Relaxed structures from a DFT study of these cases:
- an O vacancy with added 2 H near the interface of amorphous HfO2 on amorphous InGa3Zn2O8
- an O vacancy near the interface of amorphous HfO2 on amorphous InGa3Zn2O8

They can include metastable forms and reference structures, such as a clean host or a free molecule. Learned potentials proposed many of the starting structures, and made any amorphous part.

A periodic cell (Ga30H2Hf40In10O159Zn20), relaxed in r2SCAN:
261
Lattice="11 0 0 0 11 0 0 0 25.96" pbc="T T T"
O 6.287 8.38 0.008
Ga 0.855 4.838 0.198
O 0.62 1.323 0.372
Ga 1.816 9.343 0.551
O 4.514 5.734 0.726
O 4.303 10.975 0.662
O 0.547 8.032 0.805
O 3.454 8.446 0.915
Zn 4.771 1.879 0.983
O 10.265 5.823 0.952
In 9.725 2.427 1.089
O 7.684 9.957 1.326
Zn 7.276 0.844 1.73
O 1.832 5.505 1.676
O 7.181 5.859 1.707
Zn 7.088 7.964 1.789
In 9.781 9.814 1.826
O 1.029 10.355 1.924
Ga 1.4 1.286 2.121
O 6.221 2.6 2.145
Zn 5.726 4.557 2.082
Ga 4.516 9.761 2.095
O 3.156 2.017 2.164
Ga 0.506 6.768 2.269
O 9.05 7.784 2.323
O 0.588 3.029 2.368
O 9.336 0.852 2.473
O 8.884 3.709 2.546
Ga 8.896 5.593 2.524
In 3.472 6.76 2.462
Zn 2.635 3.834 2.675
O 5.248 8.067 2.854
O 5.778 0.044 3.016
O 1.703 7.846 3.166
O 4.252 4.882 3.355
O 3.337 10.162 3.451
Zn 7.563 2.846 3.638
O 10.588 5.785 3.558
Zn 4.058 1.003 3.689
Ga 1.501 9.658 3.72
Ga 0.177 4.059 3.882
O 10.329 9.633 3.979
O 1.184 0.75 4.052
O 8.165 6.052 4.271
In 10.101 0.782 4.505
O 1.913 4.261 4.539
In 9.092 7.933 4.489
Ga 6.762 10.641 4.499
Ga 5.49 7.853 4.703
O 7.136 8.875 4.682
O 3.504 6.883 4.842
O 8.04 0.97 4.948
O 10.242 2.942 5.008
O 6.606 3.558 5.095
Ga 3.483 5.032 5.137
O 3.712 1.934 5.273
Ga 7.236 5.181 5.557
O 1.673 9.359 5.59
O 5.936 6.443 5.762
O 5.929 0.222 6.038
In 1.945 1.157 6.017
Ga 2.802 8.033 6.083
Zn 5.093 2.864 6.176
O 4.603 8.7 6.279
O 9.802 7.881 6.442
O 10.842 0.299 6.557
Zn 0.073 9.295 6.7
Ga 7.511 1.096 6.794
Ga 10.488 3.373 6.772
O 4.096 4.51 6.799
O 8.056 5.137 7.234
O 10.646 5.129 7.176
Ga 4.805 10.339 7.151
O 1.091 2.603 7.28
O 3.118 0.017 7.431
Zn 5.759 7.345 7.427
O 6.366 2.315 7.588
O 9.134 2.308 7.578
Ga 9.2 6.584 7.604
O 2.093 7.428 7.668
O 8.36 10.742 7.812
Ga 9.978 0.628 8.213
Zn 1.014 5.85 8.205
O 7.519 7.585 8.25
O 0.504 9.783 8.647
O 5.802 10.049 8.636
In 7.758 3.639 8.692
Ga 4.262 4.734 8.702
O 4.612 6.733 8.855
Ga 7.589 9.361 8.925
Ga 2.274 10.373 8.939
Zn 1.853 2.684 8.958
O 3.816 2.944 9.132
Zn 5.46 1.771 9.221
O 10.315 6.752 9.172
Ga 2.92 7.409 9.399
O 6.053 4.689 9.458
O 2.486 5.454 9.52
O 3.454 9.186 9.683
O 1.914 0.831 9.94
O 9.907 1.013 10.049
Ga 10.897 8.611 9.985
O 7.169 2.264 10.15
O 9.128 9.076 10.06
In 6.385 6.625 10.192
H 7.299 10.693 10.395
O 9.008 4.047 10.546
O 4.793 0.706 10.615
O 1.417 7.667 10.586
O 6.593 8.724 10.607
Ga 5.019 9.875 10.581
O 1.304 3.195 10.733
Ga 9.677 5.79 10.66
Ga 8.184 0.839 10.818
Zn 0.489 0.385 11.137
In 3.294 1.999 11.208
O 8.239 6.686 11.23
Ga 1.997 4.898 11.332
O 3.617 4.013 11.737
O 0.114 5.294 11.672
Ga 8.217 8.568 11.7
Zn 7.381 3.361 11.753
O 0.287 9.564 11.79
In 10.496 3.139 11.931
O 5.128 6.65 11.88
H 8.819 10.08 12.291
O 4.743 9.531 12.381
Ga 1.176 8.013 12.482
O 7.874 1.485 12.553
Ga 4.84 5.027 12.557
O 10.874 1.276 12.787
O 2.161 6.282 12.83
O 2.759 0.897 12.879
O 6.32 4.074 13.09
Zn 5.725 8.069 13.164
O 10.608 7.357 13.342
Zn 10.136 10.393 13.343
O 1.236 3.585 13.422
O 7.617 8.181 13.392
Zn 3.482 10.191 13.562
O 9.66 4.138 13.731
Hf 0.266 5.455 13.834
O 2.147 8.602 14.026
Hf 1.508 1.778 14.153
Hf 7.246 0.91 14.366
O 4.293 5.236 14.379
Zn 8.93 7.426 14.562
Hf 3.174 6.92 14.711
O 5.574 2.057 14.883
O 0.37 10.72 14.948
O 8.738 10.696 14.86
O 4.914 7.934 14.951
Hf 5.679 4.047 15.139
O 5.938 10.599 15.326
O 8.374 2.206 15.423
O 1.638 5.672 15.355
O 3.128 10.629 15.435
O 2.948 2.408 15.539
O 10.049 5.957 15.541
O 7.275 5.119 15.633
O 0.369 2.086 15.83
Hf 9.076 4.15 15.78
Hf 9.861 0.815 16.136
Hf 1.491 9.474 16.112
Hf 4.45 0.936 16.212
O 7.925 7.885 16.182
Hf 6.126 8.847 16.432
O 2.649 7.7 16.591
O 10.931 8.101 16.695
O 10.906 4.123 17.007
O 5.354 4.016 17.105
Hf 0.653 6.214 17.063
Hf 1.76 2.985 17.163
O 10.103 10.382 17.53
O 5.896 1.227 17.638
O 5.434 7.204 17.573
O 8.411 4.29 17.707
Hf 6.817 5.645 17.843
Hf 9.091 8.509 17.76
O 2.078 10.171 17.839
O 9.45 1.821 17.912
O 3.434 1.888 17.936
O 7.435 9.713 17.913
O 4.848 9.751 17.866
O 2.132 4.837 18.005
Hf 3.633 8.093 18.427
O 0.969 1.823 18.618
O 8.201 6.865 18.706
Hf 5.24 2.854 18.834
Hf 10.018 3.646 18.887
O 10.714 5.769 18.882
O 1.617 7.529 18.975
Hf 6.379 10.966 19.236
Hf 10.04 0.435 19.282
Hf 2.622 0.501 19.347
O 6.054 4.78 19.465
O 10.105 8.438 19.555
O 3.801 6.472 19.681
O 6.884 2.1 19.814
Hf 1.752 5.635 19.917
O 4.59 0.934 20.009
O 3.208 9.436 20.074
O 8.327 10.814 20.134
O 8.817 4.528 20.245
O 0.747 10.787 20.193
O 0.68 3.932 20.331
O 4.144 3.45 20.447
Hf 9.441 6.497 20.446
O 9.809 2.1 20.488
Hf 0.93 8.771 20.523
O 6.107 9.743 20.932
O 2.326 1.621 21.148
Hf 4.717 5.33 21.192
Hf 7.602 3.258 21.298
O 0.387 6.792 21.265
O 8.035 7.685 21.32
Hf 0.523 2.323 21.536
O 2.629 5.584 21.746
Hf 8.076 9.625 21.818
Hf 4.338 9.043 21.864
O 10.241 9.475 21.934
Hf 4.182 2.012 22.013
O 6.619 4.897 22
O 5.275 7.183 22.019
O 2.264 8.432 22.146
O 6.203 2.138 22.507
O 9.124 5.703 22.456
O 4.191 10.959 22.518
O 4.223 3.978 22.911
Hf 7.228 6.668 22.947
O 8.678 2.82 22.959
O 0.452 3.489 23.137
Hf 1.615 6.753 23.082
O 0.407 0.936 23.232
O 7.197 8.698 23.503
O 8.652 10.762 23.496
Hf 10.641 10.153 23.743
Hf 9.627 4.396 23.896
O 3.155 1.713 24.024
O 0.299 8.198 23.956
O 4.273 8.92 24.01
Hf 7.092 2.193 24.408
O 3.093 6.361 24.404
O 0.302 5.788 24.52
O 5.789 5.96 24.464
Hf 3.914 10.858 24.558
O 6.057 0.304 24.674
Hf 1.252 2.179 24.663
O 8.483 6.534 24.722
Hf 4.128 4.479 24.799
O 1.922 10.281 24.952
O 8.014 3.914 25.089
Hf 7.483 9.96 25.16
O 5.41 2.996 25.404
Hf 10.181 7.356 25.402
Hf 4.632 7.454 25.355
O 10.659 3.49 25.528
O 2.317 3.818 25.478
O 9.592 9.409 25.514
Zn 7.184 5.48 25.812
O 8.193 1.26 25.885

A periodic cell (Ga30H2Hf40In10O159Zn20, charge +2), relaxed in r2SCAN:
261
Lattice="11 0 0 0 11 0 0 0 25.96" pbc="T T T"
Ga 0.913 4.889 0.2
O 0.667 1.433 0.436
Ga 1.891 9.368 0.546
O 4.434 10.944 0.634
O 4.603 5.729 0.749
O 0.6 8.079 0.827
Zn 4.912 1.846 0.949
O 3.52 8.454 0.901
In 9.713 2.44 1.011
O 10.351 5.847 0.96
O 7.76 9.952 1.338
O 1.934 5.618 1.627
O 7.281 5.856 1.734
Zn 7.364 0.836 1.775
Zn 7.195 7.959 1.779
In 9.86 9.822 1.832
O 1.11 10.399 1.895
Ga 1.49 1.352 2.141
O 3.281 1.988 2.071
Zn 5.817 4.558 2.066
Ga 4.63 9.785 2.097
O 6.305 2.62 2.153
Zn 2.799 3.873 2.293
Ga 0.586 6.824 2.284
O 9.147 7.779 2.329
O 9.43 0.877 2.438
In 3.571 6.823 2.444
O 0.927 3.196 2.529
O 8.976 3.697 2.494
Ga 9.013 5.568 2.552
O 5.396 8.117 2.804
O 5.867 0.073 3.02
O 1.787 7.882 3.211
O 4.23 4.798 3.298
O 3.427 10.194 3.434
Zn 7.667 2.889 3.637
O 10.713 5.808 3.567
Zn 4.157 1.053 3.655
Ga 1.566 9.72 3.666
O 1.232 0.782 4.004
Ga 0.465 4.182 4.042
O 10.4 9.65 3.967
O 8.3 6.02 4.308
In 10.154 0.818 4.475
In 9.18 7.932 4.491
Ga 6.835 10.68 4.519
O 3.798 6.968 4.681
Ga 5.655 7.874 4.668
O 7.252 8.925 4.697
O 8.092 1.042 4.893
O 10.376 3.003 4.973
Ga 3.727 5.079 5.085
O 3.716 2.061 5.174
O 6.789 3.553 5.171
O 1.896 4.749 5.16
O 1.783 9.473 5.535
Ga 7.401 5.191 5.658
O 6.086 6.462 5.738
Ga 2.965 8.144 5.832
In 2.009 1.14 5.945
O 5.933 0.341 5.994
Zn 5.179 2.825 6.132
O 4.739 8.764 6.286
O 9.879 7.834 6.448
O 10.86 0.225 6.496
Zn 0.174 9.237 6.636
Ga 7.525 1.292 6.721
O 4.336 4.518 6.731
Ga 10.492 3.355 6.769
Zn 1.698 5.367 7.073
Ga 4.849 10.419 7.13
O 1.086 2.52 7.196
O 10.803 5.073 7.263
O 2.297 7.272 7.287
O 3.16 0.085 7.376
O 8.123 5.274 7.387
Zn 5.83 7.284 7.407
O 9.086 2.363 7.491
Ga 9.579 6.43 7.588
O 6.378 2.388 7.663
O 8.287 10.813 7.654
Ga 9.933 0.675 8.032
O 7.209 7.895 8.552
O 0.731 9.446 8.55
Ga 4.372 4.542 8.666
Zn 1.964 2.76 8.81
O 2.48 4.886 8.827
O 4.654 6.604 8.814
O 5.705 10.542 8.773
In 7.732 3.624 8.867
Ga 7.387 9.679 8.864
Ga 2.285 10.417 8.854
Ga 3.066 7.436 8.982
Zn 5.451 1.509 9.23
O 3.935 2.737 9.17
O 10.075 7.029 9.309
O 3.492 9.199 9.538
O 6.05 4.657 9.582
O 10.116 0.945 9.783
O 1.932 0.79 9.932
Ga 0.402 8.2 9.859
O 7.32 1.937 10.22
O 1.794 7 10.213
O 9.105 4.23 10.318
In 6.289 6.698 10.257
O 8.394 9.974 10.4
O 1.096 3.245 10.515
Ga 1.748 5.079 10.622
Ga 9.528 5.951 10.766
Ga 8.575 0.76 10.943
Ga 4.687 9.973 10.864
Zn 0.485 0.262 11.143
O 4.696 0.874 11.081
O 6.142 8.813 11.05
In 2.953 2.158 11.26
O 8.143 6.972 11.321
O 0.529 9.218 11.417
O 3.23 4.279 11.534
O 0.108 5.461 11.611
Zn 6.172 2.136 11.793
In 10.372 3.234 11.769
Ga 7.928 8.771 11.774
O 5.232 6.469 12.037
O 9.944 1.165 12.265
O 3.997 9.431 12.486
O 7.23 0.649 12.59
Ga 4.556 4.917 12.574
H 9.342 9.428 12.592
O 1.918 0.956 12.733
Ga 0.885 8.144 12.867
O 5.634 3.449 13.041
O 1.978 6.629 13.052
Zn 5.323 8.111 13.067
O 0.928 3.449 13.356
O 9.43 4.31 13.482
O 10.358 7.285 13.461
Zn 9.682 10.666 13.534
O 7.342 8.401 13.58
Zn 2.903 10.421 13.571
Hf 0.273 5.373 13.781
H 7.569 9.203 14.093
O 4.102 5.189 14.418
O 1.752 8.81 14.391
Hf 6.694 0.782 14.477
Hf 1.181 1.81 14.495
Zn 8.942 7.272 14.718
Hf 2.997 6.955 14.806
O 4.804 7.838 14.954
O 8.286 10.586 15.007
O 0.011 10.944 15.01
O 5.011 1.806 15.16
Hf 5.367 3.834 15.163
O 10.349 2.362 15.304
O 5.587 10.344 15.336
O 2.59 0.124 15.353
O 7.798 2.15 15.426
Hf 8.87 3.984 15.432
O 7.031 4.915 15.423
O 1.574 5.604 15.364
O 10.049 5.684 15.565
O 2.295 2.776 15.766
Hf 9.404 0.85 16.163
O 7.869 7.673 16.232
Hf 1.123 9.582 16.275
Hf 6.054 8.625 16.409
Hf 4.243 0.409 16.567
O 2.425 7.758 16.668
O 10.743 8.013 16.689
Hf 0.575 6.124 17.041
O 0.109 3.97 17.179
O 5.253 3.969 17.152
O 8.45 4.3 17.495
O 10.228 10.367 17.463
Hf 1.902 3.173 17.62
O 5.356 7.107 17.568
O 5.896 1.093 17.698
O 4.729 9.65 17.668
Hf 6.806 5.547 17.754
Hf 9.013 8.451 17.847
O 2.254 10.28 17.773
O 7.391 9.675 17.895
O 3.468 1.818 18.037
O 9.292 1.762 17.955
O 2.236 5.125 18.05
Hf 3.541 8.063 18.441
O 0.915 1.666 18.629
O 8.133 6.817 18.729
Hf 5.299 2.789 18.846
Hf 9.938 3.609 18.794
O 10.688 5.788 18.89
O 1.583 7.646 19.111
Hf 10.185 0.436 19.25
Hf 6.538 0.014 19.337
O 6.094 4.743 19.424
Hf 2.683 0.431 19.48
O 10.048 8.431 19.596
O 6.979 2.086 19.824
O 3.794 6.516 19.751
Hf 1.728 5.722 19.978
O 4.681 0.928 20.078
O 0.817 3.873 20.137
O 3.371 9.463 20.056
O 8.454 10.795 20.142
O 8.792 4.506 20.168
O 0.821 10.708 20.232
O 4.181 3.435 20.432
Hf 9.405 6.451 20.439
O 9.871 2.098 20.483
Hf 0.84 8.741 20.67
O 6.199 9.762 20.977
O 2.355 1.631 21.17
Hf 4.739 5.32 21.176
Hf 7.653 3.268 21.33
O 0.351 6.748 21.34
O 8.067 7.68 21.348
Hf 0.565 2.397 21.528
O 2.639 5.559 21.776
Hf 4.402 9.03 21.864
Hf 8.144 9.619 21.858
Hf 4.236 2.015 22.029
O 6.633 4.895 21.981
O 5.32 7.172 22.045
O 10.285 9.452 22.003
O 2.32 8.408 22.128
O 9.103 5.622 22.409
O 6.251 2.143 22.5
O 4.211 10.953 22.517
O 4.268 3.987 22.903
O 8.725 2.834 22.985
Hf 7.258 6.655 22.952
O 0.511 3.549 23.124
Hf 1.687 6.746 23.129
O 0.441 0.984 23.249
O 7.286 8.684 23.533
O 8.712 10.785 23.514
Hf 10.706 10.189 23.796
Hf 9.659 4.434 23.927
O 3.216 1.742 24.037
O 0.397 8.233 24.002
O 4.316 8.921 24.02
Hf 7.156 2.174 24.399
O 3.17 6.352 24.425
O 0.355 5.815 24.522
O 5.864 5.939 24.486
O 6.113 0.306 24.629
Hf 3.971 10.866 24.554
Hf 1.312 2.209 24.674
O 8.589 6.461 24.697
Hf 4.208 4.477 24.794
O 1.955 10.351 24.966
O 8.103 3.868 25.161
Hf 7.539 9.978 25.179
O 5.491 2.995 25.385
Hf 10.242 7.379 25.421
Hf 4.712 7.462 25.363
O 10.736 3.526 25.526
O 2.393 3.838 25.538
O 9.65 9.424 25.52
Zn 7.27 5.464 25.837
O 8.229 1.215 25.88
O 6.377 8.366 25.957

A periodic cell (Ga30H2Hf40In10O159Zn20, charge +2), relaxed in r2SCAN:
261
Lattice="11 0 0 0 11 0 0 0 25.96" pbc="T T T"
Ga 0.856 4.84 0.215
O 0.604 1.316 0.365
Ga 1.811 9.347 0.552
O 4.514 5.733 0.728
O 4.29 10.982 0.657
O 0.54 8.041 0.816
O 3.452 8.454 0.91
Zn 4.765 1.884 0.979
O 10.265 5.829 0.958
In 9.708 2.436 1.074
O 7.692 9.958 1.325
Zn 7.271 0.845 1.724
O 1.827 5.511 1.692
O 7.172 5.865 1.711
Zn 7.081 7.969 1.78
In 9.783 9.818 1.825
O 1.028 10.361 1.933
Ga 1.389 1.293 2.108
O 6.214 2.612 2.142
Zn 5.711 4.568 2.083
Ga 4.501 9.766 2.09
O 3.145 2.02 2.153
O 0.581 3.038 2.349
Ga 0.503 6.782 2.279
O 9.039 7.788 2.326
O 9.325 0.864 2.463
O 8.897 3.725 2.548
Ga 8.892 5.612 2.517
In 3.462 6.765 2.453
Zn 2.622 3.831 2.681
O 5.231 8.072 2.852
O 5.771 0.048 2.989
O 1.705 7.863 3.166
O 4.23 4.886 3.363
O 3.343 10.172 3.47
Zn 7.555 2.865 3.614
O 10.581 5.804 3.566
Zn 4.063 1.017 3.67
Ga 1.51 9.673 3.723
Ga 0.144 4.066 3.851
O 1.163 0.769 4.048
O 10.299 9.646 3.999
O 8.163 6.059 4.277
In 10.072 0.798 4.486
In 9.054 7.95 4.482
Ga 6.736 10.639 4.477
O 1.875 4.235 4.558
Ga 5.445 7.866 4.7
O 7.094 8.876 4.707
O 8.01 0.965 4.938
O 3.47 6.885 4.853
O 10.213 2.961 4.997
O 6.626 3.549 5.106
Ga 3.44 5.033 5.13
O 3.704 2.005 5.218
Ga 7.21 5.194 5.535
O 1.633 9.35 5.591
O 5.888 6.432 5.728
O 5.87 0.228 5.999
In 1.916 1.31 5.96
Zn 5.072 2.913 6.143
Ga 2.742 8.017 6.081
O 4.551 8.693 6.323
O 10.804 0.347 6.548
O 9.728 7.915 6.46
Zn 10.998 9.344 6.621
Ga 7.436 1.127 6.751
Ga 10.416 3.403 6.754
O 4.045 4.527 6.81
Ga 4.714 10.376 7.105
O 10.538 5.15 7.238
O 1.036 2.681 7.277
O 7.961 5.183 7.253
O 3.041 0.106 7.371
Zn 5.664 7.276 7.399
O 6.296 2.329 7.572
O 9.069 2.337 7.56
Ga 9.143 6.598 7.594
O 2.002 7.402 7.657
O 8.286 10.787 7.813
Ga 9.921 0.661 8.177
Zn 0.977 5.807 8.184
O 7.426 7.614 8.24
O 0.391 9.805 8.625
O 5.741 10.272 8.628
In 7.686 3.644 8.657
Ga 4.183 4.708 8.708
Ga 7.45 9.405 8.807
Ga 2.166 10.401 8.83
O 4.527 6.705 8.859
Zn 1.768 2.667 8.966
O 3.737 2.925 9.135
Zn 5.39 1.714 9.181
O 10.192 6.814 9.229
Ga 2.832 7.427 9.37
O 5.983 4.661 9.478
O 3.405 9.209 9.474
O 2.388 5.489 9.552
O 1.87 0.804 9.939
Ga 10.794 8.598 9.919
O 9.857 1.044 10.018
O 7.114 2.24 10.103
O 9.034 9.197 10.058
In 6.283 6.595 10.154
O 6.438 8.72 10.478
Ga 4.872 9.919 10.488
O 8.91 4.098 10.554
O 1.361 7.82 10.604
O 4.779 0.745 10.688
O 1.232 3.198 10.737
Ga 9.592 5.822 10.714
Ga 8.142 0.879 10.783
H 7.308 10.618 10.797
Zn 0.418 0.37 11.089
In 3.246 2.022 11.199
O 8.138 6.725 11.338
Ga 1.942 4.886 11.357
Ga 8.056 8.559 11.463
Zn 7.305 3.366 11.698
O 3.6 4.049 11.696
O 0.051 5.332 11.688
In 10.41 3.15 11.922
O 5.209 6.631 11.944
O 0.054 9.581 11.891
O 4.41 9.414 12.204
O 7.98 1.56 12.53
Ga 1.136 8.037 12.492
Ga 4.818 5.008 12.586
O 10.905 1.303 12.753
O 2.136 6.308 12.816
O 2.735 0.942 12.894
O 6.296 4.037 13.084
Zn 5.552 8.178 13.083
O 7.39 9.117 13.073
O 1.293 3.654 13.356
O 10.593 7.356 13.395
Zn 3.404 10.229 13.528
Zn 10.353 10.484 13.452
O 9.691 4.11 13.761
Hf 0.286 5.417 13.856
H 7.899 9.092 13.901
O 2.105 8.601 14.033
Hf 1.493 1.863 14.141
Hf 7.272 0.916 14.307
O 4.312 5.219 14.41
Hf 3.184 6.91 14.7
O 8.876 10.713 14.692
O 5.589 2.034 14.876
O 4.963 7.926 14.895
Zn 9.589 7.643 14.987
O 0.522 10.854 15.048
Hf 5.741 4.035 15.147
O 6.052 10.584 15.31
O 8.348 2.148 15.444
O 1.681 5.655 15.362
O 3.267 10.516 15.442
O 2.899 2.313 15.566
O 10.153 5.851 15.627
O 0.22 2.277 15.72
O 7.35 5.06 15.656
Hf 9.164 4.059 15.84
O 8.051 8.136 15.956
Hf 9.894 0.843 16.133
Hf 1.592 9.483 16.131
Hf 4.503 0.896 16.232
Hf 6.132 8.835 16.434
O 2.701 7.683 16.583
O 10.938 8.09 16.589
O 5.387 3.98 17.113
O 10.979 4.122 17.125
Hf 0.74 6.185 17.124
Hf 1.775 2.976 17.186
O 5.503 7.162 17.535
O 10.088 10.376 17.504
O 5.932 1.19 17.648
O 8.448 4.245 17.733
Hf 9.084 8.523 17.801
O 4.84 9.728 17.802
O 9.493 1.826 17.9
O 3.473 1.879 17.944
Hf 6.836 5.559 17.864
O 2.11 10.159 17.853
O 2.206 4.826 18.016
O 7.409 9.631 17.963
Hf 3.677 8.055 18.44
O 0.997 1.745 18.554
O 8.239 6.843 18.618
Hf 5.255 2.821 18.856
Hf 10.046 3.639 18.942
O 10.752 5.771 18.92
O 1.65 7.498 18.942
Hf 10.098 0.425 19.268
Hf 6.426 10.972 19.279
Hf 2.667 0.487 19.363
O 6.103 4.722 19.5
O 10.145 8.443 19.532
O 3.843 6.447 19.686
O 6.917 2.07 19.82
Hf 1.787 5.61 19.948
O 4.625 0.92 20.014
O 3.249 9.406 20.061
O 8.381 10.796 20.114
O 0.79 10.766 20.19
O 0.738 3.892 20.312
O 8.84 4.534 20.274
O 9.86 2.078 20.481
O 4.163 3.441 20.463
Hf 9.473 6.497 20.463
Hf 0.972 8.76 20.53
O 6.142 9.757 20.953
O 2.345 1.616 21.133
Hf 4.736 5.318 21.233
Hf 7.59 3.266 21.307
O 0.42 6.787 21.263
O 8.046 7.684 21.288
Hf 0.545 2.304 21.57
O 2.654 5.587 21.765
Hf 8.121 9.623 21.821
Hf 4.365 9.04 21.878
O 10.283 9.459 21.931
Hf 4.187 2.015 22.042
O 6.635 4.901 22.029
O 5.298 7.185 22.023
O 2.287 8.43 22.145
O 6.208 2.142 22.504
O 9.159 5.735 22.457
O 4.193 10.959 22.517
O 8.684 2.842 22.949
O 4.235 3.982 22.926
Hf 7.252 6.68 22.953
O 0.465 3.499 23.14
Hf 1.628 6.755 23.107
O 0.431 0.939 23.234
O 7.243 8.696 23.5
O 8.687 10.763 23.487
Hf 10.674 10.149 23.752
Hf 9.632 4.41 23.906
O 3.161 1.717 24.024
O 0.319 8.194 23.965
O 4.288 8.92 24.009
Hf 7.092 2.195 24.411
O 3.106 6.366 24.412
O 0.316 5.789 24.532
O 5.803 5.968 24.469
Hf 3.915 10.855 24.561
O 6.061 0.304 24.665
Hf 1.257 2.19 24.676
O 8.5 6.502 24.724
Hf 4.135 4.486 24.821
O 1.915 10.278 24.947
O 8.033 3.897 25.111
Hf 7.502 9.976 25.16
O 5.417 2.998 25.404
Hf 10.186 7.356 25.408
Hf 4.648 7.459 25.361
O 10.667 3.495 25.526
O 2.325 3.82 25.495
O 9.605 9.41 25.511
Zn 7.19 5.465 25.818
O 8.19 1.244 25.875
O 6.299 8.394 25.957
